Relaxed structures from a DFT study of these cases:
- the reaction In* + 3 HCl(g) + 2 PMe3(g) → In vacancy holding 3 H + InCl3(PMe3)2(g) at a top In atom (originally bonded to 5 O) on bare bixbyite In2O3(111)
- a top In atom (originally bonded to 5 O) carrying 3 Cl and 1 PMe3 (the surface has 3 H on its O atoms) on bare bixbyite In2O3(111)
- a top In atom (originally bonded to 5 O) carrying 3 Cl and 2 PMe3 (the surface has 3 H on its O atoms) on bare bixbyite In2O3(111)
- the reaction InCl3(PMe3)* + PMe3(g) → InCl3(PMe3)2* at a top In atom (originally bonded to 5 O) on bare bixbyite In2O3(111)
- the reaction InCl3(PMe3)2* + 3 H* (on O) → In vacancy holding 3 H + InCl3(PMe3)2(g) at a top In atom (originally bonded to 5 O) on bare bixbyite In2O3(111)
- the etch reaction 1/2 In2O3(s) + 3 HCl(g) + 2 PMe3(g) → InCl3(PMe3)2(g) + 1.5 H2O(g) of bulk In2O3 (Ia-3)

They can include metastable forms and reference structures, such as a clean host or a free molecule. Learned potentials proposed many of the starting structures, and made any amorphous part.

A slab (C6Cl3H21In48O72P2), relaxed in r2SCAN+rVV10 with the first 40 atoms held:
152
Lattice="14.3236 0 0 -7.1618 12.4046 0 0 0 27.5" pbc="T T F"
O -0.072 6.263 6
O 1.769 9.211 6
O -1.705 9.331 6
O 3.417 6.011 6.369
O -3.668 6.436 6.37
O 0.243 12.359 6.369
O 10.505 0.03 6.508
O 8.788 2.981 6.468
O 1.933 3.287 6.508
O 5.347 3.3 6.468
O 7.343 6.12 6.468
O 9.039 9.083 6.508
In -0.003 8.268 6.784
In 6.966 1.944 6.857
In 9.152 5.06 6.857
In 5.36 5.396 6.857
In -1.804 5.543 6.966
In 3.259 8.071 6.965
In -1.463 11.191 6.966
In 10.611 2.016 7.104
In 3.6 2.203 7.105
In 1.517 5.307 7.093
In 7.267 8.181 7.105
In -3.327 8.433 7.094
In 1.802 11.065 7.093
In 0.326 2.225 7.333
In -5.4 11.005 7.333
In 5.066 11.575 7.333
O 1.904 0.682 7.372
O 12.775 1.308 7.37
O 6.798 10.41 7.373
O 5.116 0.781 7.595
O 11.085 4.04 7.595
O 5.277 7.579 7.595
O -0.346 4.232 7.854
O 3.665 9.989 7.854
O -3.326 10.585 7.854
O 1.596 7.308 8.069
O -1.633 7.364 8.07
O 0.03 10.133 8.069
O 7.247 2.182 8.943
O 8.763 5.151 8.942
O 5.429 5.061 8.968
O 10.528 1.808 9.223
O 3.471 2.37 9.246
O 7.471 8.198 9.236
O 1.962 4.845 9.4
O -3.922 8.301 9.356
O 1.973 11.634 9.357
O 0.304 1.986 9.468
O -5.582 11.132 9.479
O 5.279 11.681 9.472
In 10.522 3.982 9.728
In 2.05 0.828 9.803
In 5.366 1.317 9.786
In 12.579 1.365 9.833
In 5.573 7.117 9.758
In 6.846 10.219 9.811
In 0.003 4.143 9.967
In 7.125 4.12 9.975
In -3.554 10.324 9.973
In 3.57 10.334 9.98
In 1.746 6.898 10.108
In 8.958 6.963 10.138
In -2.053 7.44 10.114
In 0.3 10.457 10.122
In 8.723 1.143 10.164
In 3.826 4.233 10.311
O -0.299 6.275 10.46
O 1.896 8.98 10.489
O -1.58 9.544 10.501
O -1.941 3.405 10.575
O 5.187 9.033 10.596
O -3.244 12.366 10.61
O 10.813 5.864 10.666
O 6.828 0.078 10.755
O 3.797 6.449 10.755
O 5.553 3.088 11.014
O 8.881 3.253 10.956
O 7.06 6.064 11.013
O 1.635 0.941 11.861
O 12.72 0.981 11.892
O 7.128 10.574 11.861
O 0.28 4.057 12.097
O -3.784 10.086 12.137
O 3.493 10.695 12.106
O 9.134 0.744 12.26
O 9.187 7.523 12.28
O 3.156 4.265 12.41
O -1.991 7.523 12.389
O 0.345 10.305 12.427
H 6.445 2.621 12.476
In -0.374 6.065 12.606
O 1.476 7.01 12.61
In 2.061 9.135 12.638
In -1.71 9.595 12.679
In 10.71 6.066 12.783
In -3.846 12.206 12.759
In 7.186 0.044 12.875
In 1.761 2.787 12.946
In -1.533 2.983 12.858
In 3.551 6.262 12.853
In 8.62 9.522 12.925
In 5.337 9.619 12.853
In 11.061 0.204 13.01
In 9.032 2.899 13.025
In 7.42 6.417 13.041
In -0.009 0.033 13.123
O 6.983 2.213 13.207
H 4.264 2.284 13.261
O -1.966 4.995 13.465
O 8.966 5.004 13.473
O 3.775 8.266 13.466
O 10.922 2.276 13.633
O 6.958 8.399 13.647
O -1.896 11.592 13.64
O 3.57 1.744 13.671
O 5.47 5.938 13.871
O -5.444 11.38 13.942
O 0.086 2.019 13.96
O 5.415 11.473 13.953
H -3.888 8.66 14.436
H 5.425 6.71 14.457
H 5.564 2.745 14.978
Cl -0.89 8.886 15.041
Cl 0.804 12.267 15.257
H 9.039 8.226 15.479
C -4.211 8.435 15.455
H 2.313 0.964 15.663
H -3.656 7.55 15.769
In -1.654 11.341 15.82
C 5.442 2.744 16.057
H -5.799 11.049 16.08
H 2.558 2.615 16.25
H 4.924 3.65 16.38
C 2.746 1.561 16.462
H 6.437 2.716 16.505
P 4.544 1.279 16.637
P -3.799 9.824 16.579
C -5.401 10.58 16.982
H 8.233 9.817 17.349
H 2.259 1.305 17.404
H -5.262 11.332 17.759
H -2.404 8.417 17.947
Cl -0.69 10.898 18.023
C -3.348 8.939 18.1
C 4.782 1.368 18.439
H -4.136 8.227 18.354
H 5.841 1.284 18.675
H 4.384 2.317 18.808
H 4.268 0.541 18.927
H -3.206 9.648 18.914

A molecule (C6Cl3H18InP2), relaxed in r2SCAN+rVV10:
30
C6Cl3H18InP2
In -0.006 0.001 0.003
Cl 1.926 -0.506 -1.413
Cl -2.25 0.075 -0.97
Cl 0.306 0.433 2.392
P 0.297 2.537 -0.495
C -0.936 3.569 0.341
C 1.912 3.168 0.03
C 0.159 2.929 -2.259
H -0.86 3.401 1.416
H -1.929 3.261 0.013
H -0.785 4.627 0.121
H 2.014 4.232 -0.189
H 2.021 2.999 1.101
H 2.691 2.608 -0.489
H 0.919 2.367 -2.802
H 0.289 3.997 -2.441
H -0.822 2.611 -2.611
P -0.3 -2.537 0.497
C 1.153 -3.266 1.297
C -1.7 -2.887 1.592
C -0.584 -3.512 -1.003
H 1.335 -2.743 2.235
H 1.009 -4.331 1.489
H 2.017 -3.122 0.648
H -2.61 -2.507 1.128
H -1.546 -2.361 2.535
H -1.801 -3.958 1.779
H -0.699 -4.573 -0.773
H -1.485 -3.142 -1.494
H 0.26 -3.37 -1.677
